Relaxed structures from a DFT study of the gas-phase reaction CH3C(O)OH + cyclo[NHSiH2NHSiH2] → CH3C(O)OSiH2NHSiH2NH2; second reactant: a molecular model of a silazane ring of two Si, surface modeled: silicon nitride

They can include metastable forms and fragments. Learned potentials proposed many of the starting structures.

A free molecule (2 C, 10 H, 2 N, 2 O and 2 Si atoms, singlet), relaxed in ωB97X-D3(BJ):
18
pbc="F F F"
C 1.193 2.451 1.323
H 0.383 2.658 2.039
H 2.135 2.429 1.891
H 1.231 3.234 0.556
C 0.962 1.108 0.685
O 0.825 0.924 -0.507
O 0.918 0.103 1.57
Si 0.658 -1.481 0.995
H 0.653 -2.243 2.264
H 1.8 -1.83 0.128
N -0.81 -1.684 0.166
H -1.642 -1.78 0.734
Si -1.067 -1.369 -1.524
H 0.259 -1.61 -2.142
H -2.068 -2.342 -2.039
N -1.743 0.167 -1.857
H -1.175 0.998 -1.785
H -2.514 0.265 -2.496

The reactants' complex (2 C, 10 H, 2 N, 2 O and 2 Si atoms, singlet), relaxed in ωB97X-D3(BJ):
18
pbc="F F F"
C 1.337 3.039 1.118
H 0.652 3.595 1.77
H 2.221 2.716 1.688
H 1.691 3.682 0.298
C 0.641 1.829 0.553
O -0.501 1.507 0.829
O 1.412 1.133 -0.284
H 0.875 0.368 -0.633
N -1.007 -2.816 -0.005
H -0.974 -3.689 0.488
Si -1.009 -1.162 0.566
H -2.334 -0.66 0.991
H -0.004 -0.969 1.637
N -0.511 -0.709 -1.07
H -0.982 0.044 -1.55
Si -0.589 -2.377 -1.613
H -1.614 -2.597 -2.669
H 0.696 -2.933 -2.115
